Relaxed structures from a DFT study of an adlayer of N(CH3)2 on Si-terminated CoSi2(111)

They can include metastable forms and reference structures, such as a clean host or a free molecule. Learned potentials proposed many of the starting structures, and made any amorphous part.

A slab (C8Co36H24N4Si72), relaxed in rev-vdW-DF2 with the first 54 atoms held:
144
Lattice="11.3475 0 0 -5.6737 9.8272 0 0 0 30" pbc="T T F"
Si 0 2.184 6
Si 3.783 2.184 6
Si 7.565 2.184 6
Si -1.891 5.46 6
Si 1.891 5.46 6
Si 5.674 5.46 6
Si -3.782 8.735 6
Si 0 8.735 6
Si 3.783 8.735 6
Co 1.891 1.092 6.772
Co 5.674 1.092 6.772
Co 9.456 1.092 6.772
Co 0 4.368 6.772
Co 3.783 4.368 6.772
Co 7.565 4.368 6.772
Co -1.891 7.643 6.772
Co 1.891 7.643 6.772
Co 5.674 7.643 6.772
Si 0 0 7.544
Si 3.783 0 7.544
Si 7.565 0 7.544
Si -1.891 3.276 7.544
Si 1.891 3.276 7.544
Si 5.674 3.276 7.544
Si -3.783 6.552 7.544
Si 0 6.552 7.544
Si 3.783 6.552 7.544
Si 1.891 1.092 9.088
Si 5.674 1.092 9.088
Si 9.456 1.092 9.088
Si 0 4.368 9.088
Si 3.783 4.368 9.088
Si 7.565 4.368 9.088
Si -1.891 7.643 9.088
Si 1.891 7.643 9.088
Si 5.674 7.643 9.088
Co 0 0 9.861
Co 3.783 0 9.861
Co 7.565 0 9.861
Co -1.891 3.276 9.861
Co 1.891 3.276 9.861
Co 5.674 3.276 9.861
Co -3.783 6.552 9.861
Co 0 6.552 9.861
Co 3.783 6.552 9.861
Si 0 2.184 10.633
Si 3.783 2.184 10.633
Si 7.565 2.184 10.633
Si -1.891 5.46 10.633
Si 1.891 5.46 10.633
Si 5.674 5.46 10.633
Si -3.782 8.735 10.633
Si 0 8.735 10.633
Si 3.783 8.735 10.633
Si -1.884 3.293 12.171
Si 1.91 3.294 12.178
Si 5.686 3.274 12.171
Si 0.011 6.535 12.192
Si 3.809 6.528 12.184
Si 7.563 6.532 12.186
Si -1.872 9.825 12.185
Si 1.884 9.813 12.185
Si 5.677 9.794 12.181
Co 0.012 2.177 12.886
Co 3.794 2.208 12.944
Co 7.58 2.198 12.924
Co -3.758 8.714 12.942
Co 3.767 8.704 12.947
Co 5.689 5.423 12.984
Co -1.903 5.469 12.979
Co 1.923 5.47 12.977
Co 0 8.704 12.978
Si 1.905 1.085 13.647
Si 9.465 1.089 13.641
Si 5.684 1.098 13.651
Si 0.009 4.36 13.654
Si 5.681 7.628 13.677
Si 3.789 4.378 13.776
Si 7.572 4.354 13.769
Si -1.893 7.636 13.781
Si 1.888 7.637 13.784
Si 0.03 2.153 15.149
Si 7.605 2.195 15.203
Si 3.783 2.255 15.228
Si -3.775 8.736 15.237
Si 3.766 8.718 15.237
Si -1.925 5.446 15.271
Si 5.706 5.378 15.281
Si 1.944 5.465 15.284
Si -0.02 8.735 15.269
Co 1.916 1.088 15.941
Co 5.661 1.107 15.928
Co 9.477 1.091 15.93
Co -0.001 4.354 15.934
Co 5.658 7.629 15.965
Co 7.576 4.319 16.204
Co 3.771 4.393 16.211
Co -1.913 7.637 16.211
Co 1.849 7.668 16.209
Si 7.549 0.089 16.542
Si -0.035 6.474 16.548
Si 0.003 0.027 16.582
Si 1.803 3.227 16.598
Si 7.487 6.559 16.592
Si 3.789 0.107 16.659
Si -1.766 3.202 16.676
Si 5.68 3.194 16.7
Si 3.823 6.591 16.709
N 8.589 3.738 18.1
N 4.715 3.797 18.124
N 2.795 7.175 18.104
N -1.906 8.806 18.082
H -4.014 8.832 18.349
H 0.199 8.759 18.337
H 7.569 1.889 18.372
H 3.599 2.009 18.391
H 1.811 5.311 18.383
H -1.77 5.6 18.352
H 5.871 5.562 18.381
H 3.861 8.995 18.369
C 2.058 6.222 18.944
C -0.718 8.715 18.938
C -3.096 8.751 18.941
C 8.043 2.682 18.965
C 4.019 2.832 18.983
C -2.246 4.817 18.955
C 5.263 4.864 18.97
C 3.291 8.265 18.954
H 1.125 6.681 19.308
H 2.442 8.783 19.436
H 3.19 3.328 19.516
H 8.271 5.265 19.528
H 4.45 5.419 19.459
H -3.112 7.795 19.493
H -0.743 7.765 19.5
H 8.851 2.227 19.568
H 4.72 2.414 19.732
H 7.298 3.106 19.656
H -1.5 4.418 19.669
H 3.946 7.858 19.749
H -0.704 9.547 19.668
H -3.075 9.58 19.673
H 5.894 4.436 19.77
H 2.656 5.944 19.832

A slab (C10Co36H30N5Si72), relaxed in rev-vdW-DF2 with the first 54 atoms held:
153
Lattice="11.3475 0 0 -5.6737 9.8272 0 0 0 30" pbc="T T F"
Si 0 2.184 6
Si 3.783 2.184 6
Si 7.565 2.184 6
Si -1.891 5.46 6
Si 1.891 5.46 6
Si 5.674 5.46 6
Si -3.782 8.735 6
Si 0 8.735 6
Si 3.783 8.735 6
Co 1.891 1.092 6.772
Co 5.674 1.092 6.772
Co 9.456 1.092 6.772
Co 0 4.368 6.772
Co 3.783 4.368 6.772
Co 7.565 4.368 6.772
Co -1.891 7.643 6.772
Co 1.891 7.643 6.772
Co 5.674 7.643 6.772
Si 0 0 7.544
Si 3.783 0 7.544
Si 7.565 0 7.544
Si -1.891 3.276 7.544
Si 1.891 3.276 7.544
Si 5.674 3.276 7.544
Si -3.783 6.552 7.544
Si 0 6.552 7.544
Si 3.783 6.552 7.544
Si 1.891 1.092 9.088
Si 5.674 1.092 9.088
Si 9.456 1.092 9.088
Si 0 4.368 9.088
Si 3.783 4.368 9.088
Si 7.565 4.368 9.088
Si -1.891 7.643 9.088
Si 1.891 7.643 9.088
Si 5.674 7.643 9.088
Co 0 0 9.861
Co 3.783 0 9.861
Co 7.565 0 9.861
Co -1.891 3.276 9.861
Co 1.891 3.276 9.861
Co 5.674 3.276 9.861
Co -3.783 6.552 9.861
Co 0 6.552 9.861
Co 3.783 6.552 9.861
Si 0 2.184 10.633
Si 3.783 2.184 10.633
Si 7.565 2.184 10.633
Si -1.891 5.46 10.633
Si 1.891 5.46 10.633
Si 5.674 5.46 10.633
Si -3.782 8.735 10.633
Si 0 8.735 10.633
Si 3.783 8.735 10.633
Si -1.877 3.288 12.168
Si 1.91 3.283 12.177
Si 5.691 3.283 12.17
Si 0.014 6.534 12.194
Si 3.816 6.532 12.187
Si 7.562 6.538 12.188
Si -1.879 9.822 12.183
Si 1.897 9.814 12.187
Si 5.679 9.787 12.18
Co 0.012 2.166 12.899
Co 3.797 2.208 12.941
Co 7.587 2.204 12.924
Co 5.692 5.439 12.988
Co -1.902 5.465 12.965
Co 1.927 5.462 12.959
Co -3.764 8.711 12.963
Co 0.003 8.708 12.961
Co 3.775 8.699 12.962
Si 1.904 1.081 13.647
Si 5.689 1.099 13.626
Si 9.471 1.082 13.634
Si 0.012 4.353 13.633
Si 5.681 7.636 13.729
Si 3.798 4.382 13.765
Si 7.568 4.362 13.762
Si -1.892 7.635 13.771
Si 1.891 7.631 13.767
Si 0.038 2.1 15.192
Si 7.615 2.202 15.199
Si 3.796 2.257 15.219
Si -0.009 8.736 15.24
Si -1.928 5.442 15.25
Si 1.948 5.449 15.257
Si 5.703 5.41 15.288
Si -3.785 8.743 15.281
Si 3.777 8.709 15.271
Co 1.937 1.081 15.93
Co 5.679 1.116 15.898
Co 9.484 1.076 15.912
Co -0.003 4.333 15.897
Co 5.659 7.663 16.051
Co 7.573 4.336 16.195
Co 3.781 4.407 16.193
Co -1.886 7.622 16.178
Co 1.829 7.632 16.163
Si 7.561 0.072 16.498
Si 1.826 3.228 16.546
Si -0.04 6.441 16.501
Si 3.819 0.095 16.623
Si -1.786 3.202 16.636
Si 7.503 6.572 16.604
Si 5.681 3.205 16.679
Si 3.807 6.606 16.747
Si 0.004 0.028 16.894
N -1.747 8.758 18.015
N 8.577 3.73 18.074
N 4.726 3.79 18.12
N 2.632 7.08 18.086
H 0.356 8.706 18.186
H 7.527 1.896 18.313
H 1.83 5.119 18.278
H 3.597 2.008 18.366
H -0.045 2.426 18.416
H 5.899 5.537 18.395
H -1.741 5.565 18.352
H -3.813 8.749 18.35
H 3.521 8.962 18.496
N -0.038 0.322 18.663
C -0.532 8.713 18.826
C 7.982 2.686 18.922
C -2.253 4.795 18.944
C 1.96 6.034 18.867
C -2.885 8.68 18.918
C 4.029 2.818 18.969
C 5.256 4.86 18.972
C 2.923 8.19 18.994
C 0.132 1.661 19.187
H 0.969 6.38 19.204
H 4.435 5.442 19.419
H -0.542 7.801 19.447
H 5.647 8.159 19.36
H 1.99 8.648 19.362
H 3.208 3.312 19.515
H 8.261 5.265 19.495
H -2.87 7.727 19.477
H -0.484 9.591 19.5
H 1.158 1.822 19.583
H 8.755 2.227 19.565
H 7.213 3.122 19.577
H -2.842 9.511 19.648
H 4.729 2.383 19.709
H -1.538 4.376 19.679
C 5.672 9.188 19.746
H 5.844 4.436 19.807
H 2.551 5.796 19.771
H 3.467 7.808 19.873
H -0.573 1.842 20.022
H -4.77 9.312 20.369
H 4.812 9.337 20.427

A slab (C10Co36H30N5Si72), relaxed in rev-vdW-DF2 with the first 54 atoms held:
153
Lattice="11.3475 0 0 -5.6737 9.8272 0 0 0 30" pbc="T T F"
Si 0 2.184 6
Si 3.783 2.184 6
Si 7.565 2.184 6
Si -1.891 5.46 6
Si 1.891 5.46 6
Si 5.674 5.46 6
Si -3.782 8.735 6
Si 0 8.735 6
Si 3.783 8.735 6
Co 1.891 1.092 6.772
Co 5.674 1.092 6.772
Co 9.456 1.092 6.772
Co 0 4.368 6.772
Co 3.783 4.368 6.772
Co 7.565 4.368 6.772
Co -1.891 7.643 6.772
Co 1.891 7.643 6.772
Co 5.674 7.643 6.772
Si 0 0 7.544
Si 3.783 0 7.544
Si 7.565 0 7.544
Si -1.891 3.276 7.544
Si 1.891 3.276 7.544
Si 5.674 3.276 7.544
Si -3.783 6.552 7.544
Si 0 6.552 7.544
Si 3.783 6.552 7.544
Si 1.891 1.092 9.088
Si 5.674 1.092 9.088
Si 9.456 1.092 9.088
Si 0 4.368 9.088
Si 3.783 4.368 9.088
Si 7.565 4.368 9.088
Si -1.891 7.643 9.088
Si 1.891 7.643 9.088
Si 5.674 7.643 9.088
Co 0 0 9.861
Co 3.783 0 9.861
Co 7.565 0 9.861
Co -1.891 3.276 9.861
Co 1.891 3.276 9.861
Co 5.674 3.276 9.861
Co -3.783 6.552 9.861
Co 0 6.552 9.861
Co 3.783 6.552 9.861
Si 0 2.184 10.633
Si 3.783 2.184 10.633
Si 7.565 2.184 10.633
Si -1.891 5.46 10.633
Si 1.891 5.46 10.633
Si 5.674 5.46 10.633
Si -3.782 8.735 10.633
Si 0 8.735 10.633
Si 3.783 8.735 10.633
Si 3.797 0.013 12.181
Si 7.572 0.006 12.175
Si -1.852 3.259 12.173
Si 1.918 3.288 12.187
Si 5.669 3.265 12.181
Si -3.782 6.548 12.187
Si 0.013 6.535 12.188
Si 3.813 6.522 12.184
Si 5.674 9.806 12.17
Co 7.579 2.205 12.919
Co -1.896 5.437 12.939
Co 0.018 8.728 12.936
Co 3.767 8.705 12.929
Co -3.777 8.755 12.945
Co 0.056 2.152 12.953
Co 3.773 2.196 12.998
Co 5.693 5.425 12.98
Co 1.924 5.471 12.971
Si 9.464 1.085 13.622
Si 0.015 4.358 13.646
Si -1.89 7.642 13.649
Si 5.686 1.098 13.667
Si 5.678 7.638 13.657
Si 1.934 1.072 13.799
Si 3.791 4.37 13.791
Si 7.571 4.354 13.758
Si 1.882 7.641 13.757
Si 0.075 2.114 15.234
Si 7.601 2.2 15.2
Si -1.92 5.426 15.226
Si 3.732 8.708 15.206
Si -0.001 8.756 15.235
Si 3.774 2.173 15.312
Si 5.722 5.397 15.275
Si 1.942 5.499 15.271
Si -3.794 8.771 15.254
Co 9.481 1.084 15.893
Co 0.012 4.354 15.924
Co -1.912 7.647 15.925
Co 5.649 7.643 15.934
Co 5.678 1.127 15.952
Co 7.568 4.332 16.199
Co 3.783 4.416 16.191
Co 1.856 7.679 16.187
Co 1.981 1.05 16.284
Si 7.559 0.085 16.544
Si -0.076 6.539 16.521
Si -3.798 6.611 16.548
Si -1.796 3.216 16.609
Si 1.844 3.309 16.561
Si 5.59 9.788 16.64
Si 5.668 3.215 16.725
Si 3.828 6.608 16.689
Si -1.636 9.693 16.983
N 0.816 0.524 18.112
N 8.613 3.739 18.075
N 4.691 3.904 18.12
N 2.799 7.2 18.081
H 7.699 1.849 18.347
H -0.1 2.438 18.3
H -1.693 5.562 18.305
H 5.971 5.588 18.33
H 3.873 9.014 18.347
H 1.731 5.385 18.356
H 3.514 2.171 18.491
H -4.024 8.449 18.475
N -1.231 9.401 18.696
H 5.684 1.254 18.896
C 0.292 1.627 18.926
C 8.037 2.706 18.941
C -2.209 4.815 18.918
C 5.29 4.972 18.931
C 2.033 6.275 18.923
H -2.233 7.558 18.852
C 3.327 8.268 18.938
C 3.845 3.086 19
C -4.362 9.328 19.034
H 2.955 3.66 19.305
H 1.127 6.78 19.297
H 4.51 5.615 19.363
C -1.548 8.188 19.425
C 5.388 0.363 19.457
H 7.19 3.112 19.515
H -3.032 5.304 19.468
H 2.497 8.778 19.456
H -0.514 1.261 19.59
H 1.1 2.036 19.557
H -0.632 7.594 19.619
H -3.531 9.738 19.625
H 8.795 2.347 19.663
H -1.488 4.408 19.654
H 4.007 7.844 19.701
H -5.17 9.012 19.722
H 0.635 9.607 19.665
H 5.857 4.537 19.774
H 2.627 5.962 19.803
H 4.402 2.813 19.913
H 4.966 0.661 20.439
H -1.998 8.416 20.414

A slab (C10Co36H30N5Si72), relaxed in rev-vdW-DF2 with the first 54 atoms held:
153
Lattice="11.3475 0 0 -5.6737 9.8272 0 0 0 30" pbc="T T F"
Si 0 2.184 6
Si 3.783 2.184 6
Si 7.565 2.184 6
Si -1.891 5.46 6
Si 1.891 5.46 6
Si 5.674 5.46 6
Si -3.782 8.735 6
Si 0 8.735 6
Si 3.783 8.735 6
Co 1.891 1.092 6.772
Co 5.674 1.092 6.772
Co 9.456 1.092 6.772
Co 0 4.368 6.772
Co 3.783 4.368 6.772
Co 7.565 4.368 6.772
Co -1.891 7.643 6.772
Co 1.891 7.643 6.772
Co 5.674 7.643 6.772
Si 0 0 7.544
Si 3.783 0 7.544
Si 7.565 0 7.544
Si -1.891 3.276 7.544
Si 1.891 3.276 7.544
Si 5.674 3.276 7.544
Si -3.783 6.552 7.544
Si 0 6.552 7.544
Si 3.783 6.552 7.544
Si 1.891 1.092 9.088
Si 5.674 1.092 9.088
Si 9.456 1.092 9.088
Si 0 4.368 9.088
Si 3.783 4.368 9.088
Si 7.565 4.368 9.088
Si -1.891 7.643 9.088
Si 1.891 7.643 9.088
Si 5.674 7.643 9.088
Co 0 0 9.861
Co 3.783 0 9.861
Co 7.565 0 9.861
Co -1.891 3.276 9.861
Co 1.891 3.276 9.861
Co 5.674 3.276 9.861
Co -3.783 6.552 9.861
Co 0 6.552 9.861
Co 3.783 6.552 9.861
Si 0 2.184 10.633
Si 3.783 2.184 10.633
Si 7.565 2.184 10.633
Si -1.891 5.46 10.633
Si 1.891 5.46 10.633
Si 5.674 5.46 10.633
Si -3.782 8.735 10.633
Si 0 8.735 10.633
Si 3.783 8.735 10.633
Si 3.814 0.011 12.198
Si -1.881 3.259 12.18
Si 1.927 3.284 12.196
Si 5.675 3.261 12.182
Si 3.808 6.539 12.176
Si -3.784 6.564 12.179
Si 0.03 6.562 12.188
Si 1.914 9.811 12.173
Si 5.682 9.81 12.18
Co 0.032 2.169 12.921
Co 7.564 2.159 12.931
Co 5.677 5.443 12.947
Co -1.883 5.46 12.909
Co 3.793 8.702 12.941
Co 3.796 2.187 13.003
Co 1.927 5.478 12.961
Co 0.039 8.744 12.972
Co -3.769 8.765 12.954
Si 9.471 1.069 13.647
Si 0.013 4.366 13.628
Si -1.883 7.645 13.647
Si 7.568 4.357 13.651
Si 5.695 7.629 13.711
Si 1.904 1.1 13.77
Si 5.685 1.094 13.76
Si 3.799 4.382 13.773
Si 1.91 7.652 13.765
Si 7.602 2.148 15.206
Si -0.01 2.166 15.205
Si -1.951 5.486 15.214
Si 3.816 8.675 15.222
Si 3.81 2.213 15.293
Si 1.949 5.523 15.254
Si 5.72 5.462 15.254
Si -3.818 8.761 15.267
Si 0.073 8.761 15.268
Co 9.487 1.049 15.937
Co 7.566 4.344 15.936
Co -0.008 4.395 15.894
Co -1.893 7.67 15.92
Co 5.727 7.621 16.032
Co 5.683 1.124 16.151
Co 1.885 1.163 16.184
Co 3.775 4.418 16.166
Co 1.904 7.678 16.187
Si -1.89 3.276 16.525
Si 1.822 3.374 16.504
Si -0.068 6.546 16.52
Si -1.904 9.793 16.505
Si 5.718 3.302 16.644
Si 7.636 0.035 16.676
Si 3.857 6.594 16.725
Si 5.615 9.767 16.734
Si -3.732 6.553 16.915
N 4.667 3.802 18.046
N 6.655 0.621 18.098
N 0.922 0.74 18.068
N 2.833 7.151 18.133
H 3.585 1.993 18.236
H -0.315 2.466 18.253
H -1.582 5.32 18.285
H 7.749 2.429 18.359
H 1.748 5.34 18.36
H 5.708 5.596 18.369
H -0.085 8.63 18.361
H 3.923 8.951 18.442
H -3.537 8.877 18.477
N -3.368 6.393 18.662
C 3.909 2.842 18.849
C 0.279 1.787 18.874
C 5.226 4.803 18.946
C 2.035 6.224 18.944
C 0.202 9.524 18.931
C 7.251 1.654 18.957
C 3.403 8.173 19.019
C -3.946 9.759 18.984
C -2.189 5.691 19.121
H 4.96 0.191 19.294
H 3.02 3.338 19.274
H 1.117 6.722 19.3
H 2.561 0.531 19.389
H 1.045 2.375 19.408
H 6.287 7.348 19.471
H 8.002 1.203 19.634
H -0.389 1.325 19.625
H 6.475 2.124 19.581
H 5.979 4.34 19.609
H 4.438 5.239 19.58
H 2.611 8.645 19.618
H 4.521 2.471 19.693
H -2.463 4.816 19.749
H -1.547 6.356 19.739
H 4.124 7.712 19.72
H 2.605 5.898 19.835
C 7.207 6.848 19.797
H 0.784 9.213 19.818
H -4.568 9.441 19.838
H -3.555 7.556 20.417
H 6.939 6.005 20.464

A slab (C10Co36H30N5Si72), relaxed in rev-vdW-DF2 with the first 54 atoms held:
153
Lattice="11.3475 0 0 -5.6737 9.8272 0 0 0 30" pbc="T T F"
Si 0 2.184 6
Si 3.783 2.184 6
Si 7.565 2.184 6
Si -1.891 5.46 6
Si 1.891 5.46 6
Si 5.674 5.46 6
Si -3.782 8.735 6
Si 0 8.735 6
Si 3.783 8.735 6
Co 1.891 1.092 6.772
Co 5.674 1.092 6.772
Co 9.456 1.092 6.772
Co 0 4.368 6.772
Co 3.783 4.368 6.772
Co 7.565 4.368 6.772
Co -1.891 7.643 6.772
Co 1.891 7.643 6.772
Co 5.674 7.643 6.772
Si 0 0 7.544
Si 3.783 0 7.544
Si 7.565 0 7.544
Si -1.891 3.276 7.544
Si 1.891 3.276 7.544
Si 5.674 3.276 7.544
Si -3.783 6.552 7.544
Si 0 6.552 7.544
Si 3.783 6.552 7.544
Si 1.891 1.092 9.088
Si 5.674 1.092 9.088
Si 9.456 1.092 9.088
Si 0 4.368 9.088
Si 3.783 4.368 9.088
Si 7.565 4.368 9.088
Si -1.891 7.643 9.088
Si 1.891 7.643 9.088
Si 5.674 7.643 9.088
Co 0 0 9.861
Co 3.783 0 9.861
Co 7.565 0 9.861
Co -1.891 3.276 9.861
Co 1.891 3.276 9.861
Co 5.674 3.276 9.861
Co -3.783 6.552 9.861
Co 0 6.552 9.861
Co 3.783 6.552 9.861
Si 0 2.184 10.633
Si 3.783 2.184 10.633
Si 7.565 2.184 10.633
Si -1.891 5.46 10.633
Si 1.891 5.46 10.633
Si 5.674 5.46 10.633
Si -3.782 8.735 10.633
Si 0 8.735 10.633
Si 3.783 8.735 10.633
Si 1.901 3.247 12.187
Si -1.859 3.27 12.203
Si 5.699 3.253 12.178
Si 0.019 6.542 12.166
Si -3.76 6.56 12.189
Si 3.809 6.558 12.168
Si -5.633 9.814 12.193
Si -1.877 9.81 12.183
Si 1.901 9.812 12.182
Co 3.785 2.16 12.946
Co 1.913 5.445 12.908
Co -1.871 5.479 12.95
Co 5.695 5.451 12.928
Co -0.008 8.711 12.948
Co 3.807 8.749 12.942
Co 0.025 2.157 12.978
Co 7.602 2.166 12.963
Co -3.749 8.735 12.989
Si 3.801 4.358 13.624
Si 1.908 7.632 13.628
Si 5.689 1.079 13.661
Si 0.016 4.368 13.665
Si 7.58 4.364 13.671
Si 5.68 7.634 13.689
Si 1.911 1.081 13.786
Si 9.482 1.078 13.775
Si -1.889 7.637 13.779
Si -1.861 5.496 15.246
Si 1.971 5.46 15.2
Si -0.036 8.689 15.233
Si 3.752 8.703 15.246
Si 0.019 2.128 15.282
Si 3.798 2.161 15.253
Si 7.591 2.16 15.279
Si 5.673 5.452 15.255
Si -3.755 8.715 15.291
Co 5.703 1.09 15.941
Co 3.82 4.326 15.886
Co 1.867 7.621 15.896
Co 0.03 4.369 15.952
Co 7.588 4.357 15.956
Co 5.654 7.644 15.981
Co 1.926 1.082 16.193
Co 9.508 1.066 16.157
Co -1.899 7.639 16.242
Si -1.866 3.326 16.534
Si 3.874 0.057 16.612
Si 1.932 3.341 16.559
Si 7.476 6.508 16.619
Si 1.842 9.763 16.615
Si 0.102 6.497 16.68
Si 5.687 9.756 16.703
Si 5.717 3.324 16.843
Si 3.777 6.518 16.79
N 8.575 0.489 17.987
N 0.987 0.543 18.115
N -0.905 7.066 18.097
H 7.563 2.3 18.245
H 4.015 8.548 18.255
H -0.084 2.362 18.353
H -1.927 5.225 18.363
H 1.667 5.486 18.419
H -3.643 8.546 18.412
H 0.167 8.881 18.371
N 3.634 6.249 18.534
H 3.764 2.306 18.575
N 5.564 3.399 18.61
C 8.085 1.556 18.844
C 3.499 9.303 18.85
C 0.549 1.679 18.933
H 7.303 4.512 18.994
C -1.563 6.073 18.956
H 5.614 6.742 19.049
C -0.394 8.142 18.957
C -3.992 9.415 18.986
C 2.43 5.753 19.163
H 1.427 2.238 19.301
C 4.554 2.604 19.28
H 8.926 2.038 19.372
H 2.549 0.081 19.458
C 6.533 3.95 19.54
H -2.418 6.537 19.48
C 4.637 6.571 19.523
H -1.233 8.654 19.455
H 2.721 8.804 19.455
H 4.216 9.778 19.537
H 7.385 1.147 19.598
H 4.981 1.679 19.727
H -0.852 5.694 19.715
H 0.269 7.725 19.736
H -0.018 1.323 19.813
H 2.643 4.845 19.76
H -4.672 9.065 19.786
H 1.998 6.506 19.855
H 4.085 3.181 20.1
H 7.022 3.164 20.145
H 4.368 7.468 20.117
H 4.721 5.749 20.249
H 6.056 4.623 20.266

A slab (C12Co36H36N6Si72), relaxed in rev-vdW-DF2 with the first 54 atoms held:
162
Lattice="11.3475 0 0 -5.6737 9.8272 0 0 0 30" pbc="T T F"
Si 0 2.184 6
Si 3.783 2.184 6
Si 7.565 2.184 6
Si -1.891 5.46 6
Si 1.891 5.46 6
Si 5.674 5.46 6
Si -3.782 8.735 6
Si 0 8.735 6
Si 3.783 8.735 6
Co 1.891 1.092 6.772
Co 5.674 1.092 6.772
Co 9.456 1.092 6.772
Co 0 4.368 6.772
Co 3.783 4.368 6.772
Co 7.565 4.368 6.772
Co -1.891 7.643 6.772
Co 1.891 7.643 6.772
Co 5.674 7.643 6.772
Si 0 0 7.544
Si 3.783 0 7.544
Si 7.565 0 7.544
Si -1.891 3.276 7.544
Si 1.891 3.276 7.544
Si 5.674 3.276 7.544
Si -3.783 6.552 7.544
Si 0 6.552 7.544
Si 3.783 6.552 7.544
Si 1.891 1.092 9.088
Si 5.674 1.092 9.088
Si 9.456 1.092 9.088
Si 0 4.368 9.088
Si 3.783 4.368 9.088
Si 7.565 4.368 9.088
Si -1.891 7.643 9.088
Si 1.891 7.643 9.088
Si 5.674 7.643 9.088
Co 0 0 9.861
Co 3.783 0 9.861
Co 7.565 0 9.861
Co -1.891 3.276 9.861
Co 1.891 3.276 9.861
Co 5.674 3.276 9.861
Co -3.783 6.552 9.861
Co 0 6.552 9.861
Co 3.783 6.552 9.861
Si 0 2.184 10.633
Si 3.783 2.184 10.633
Si 7.565 2.184 10.633
Si -1.891 5.46 10.633
Si 1.891 5.46 10.633
Si 5.674 5.46 10.633
Si -3.782 8.735 10.633
Si 0 8.735 10.633
Si 3.783 8.735 10.633
Si -1.869 3.291 12.174
Si 1.913 3.291 12.174
Si 5.696 3.291 12.174
Si -3.762 6.531 12.185
Si 0.021 6.531 12.185
Si 3.803 6.531 12.185
Si -5.652 9.799 12.193
Si -1.87 9.799 12.193
Si 1.913 9.799 12.193
Co 0.021 2.186 12.918
Co 3.803 2.186 12.918
Co 7.586 2.186 12.918
Co -1.873 5.463 12.97
Co 1.909 5.463 12.97
Co 5.692 5.463 12.97
Co -3.763 8.703 12.96
Co 0.02 8.703 12.96
Co 3.802 8.703 12.96
Si 1.906 1.093 13.616
Si 5.688 1.093 13.616
Si 9.471 1.093 13.616
Si 0.013 4.36 13.697
Si 3.795 4.36 13.697
Si 7.578 4.36 13.697
Si -1.878 7.622 13.761
Si 1.904 7.622 13.761
Si 5.687 7.622 13.761
Si -0.014 2.236 15.246
Si 3.769 2.236 15.246
Si 7.551 2.236 15.246
Si -3.758 8.663 15.247
Si 0.025 8.663 15.247
Si 3.807 8.663 15.247
Si -1.861 5.404 15.283
Si 1.922 5.404 15.283
Si 5.704 5.404 15.283
Co 1.891 1.067 15.872
Co 5.673 1.067 15.872
Co 9.456 1.067 15.872
Co 0.012 4.368 16.004
Co 3.794 4.368 16.004
Co 7.577 4.368 16.004
Co -1.891 7.632 16.144
Co 1.892 7.632 16.143
Co 5.674 7.632 16.143
Si -0.008 0.066 16.453
Si 3.775 0.066 16.453
Si 7.557 0.066 16.453
Si -3.753 6.511 16.666
Si 0.029 6.511 16.666
Si 3.812 6.511 16.666
Si 1.789 3.135 16.916
Si 5.571 3.135 16.916
Si 9.354 3.135 16.916
N -0.937 7.178 18.057
N 2.846 7.178 18.057
N 6.628 7.178 18.057
H -3.721 9.027 18.227
H 0.062 9.027 18.227
H 3.845 9.027 18.227
H -1.736 5.284 18.391
H 2.046 5.284 18.391
H 5.828 5.284 18.391
H 2.848 1.125 18.75
H 6.63 1.124 18.75
H 10.413 1.124 18.749
N 1.627 2.841 18.664
N 5.41 2.841 18.664
N 9.192 2.841 18.664
C -4.319 8.343 18.836
C -0.536 8.343 18.836
C 3.246 8.343 18.836
C -1.558 6.208 18.944
C 2.225 6.208 18.944
C 6.007 6.208 18.944
H 0.26 4.389 19.034
H 4.042 4.389 19.033
H 7.825 4.389 19.033
H -1.433 8.875 19.196
H 2.35 8.874 19.196
H 6.132 8.874 19.196
C 2.094 1.651 19.35
C 5.876 1.651 19.349
C 9.659 1.651 19.349
H -2.505 6.586 19.354
H 1.278 6.586 19.354
H 5.06 6.586 19.354
H 1.255 0.962 19.556
H 5.038 0.962 19.556
H 8.821 0.962 19.555
C 0.862 3.662 19.584
C 4.644 3.662 19.584
C 8.427 3.662 19.584
H -3.734 8.042 19.727
H 0.049 8.042 19.727
H 3.831 8.042 19.727
H -0.891 5.988 19.799
H 2.891 5.988 19.799
H 6.673 5.988 19.799
H 0.177 3.04 20.177
H 3.959 3.039 20.177
H 7.742 3.039 20.177
H 2.535 1.907 20.331
H 6.317 1.907 20.331
H 10.1 1.907 20.33
H -2.263 4.18 20.312
H 1.52 4.18 20.312
H 5.302 4.18 20.312
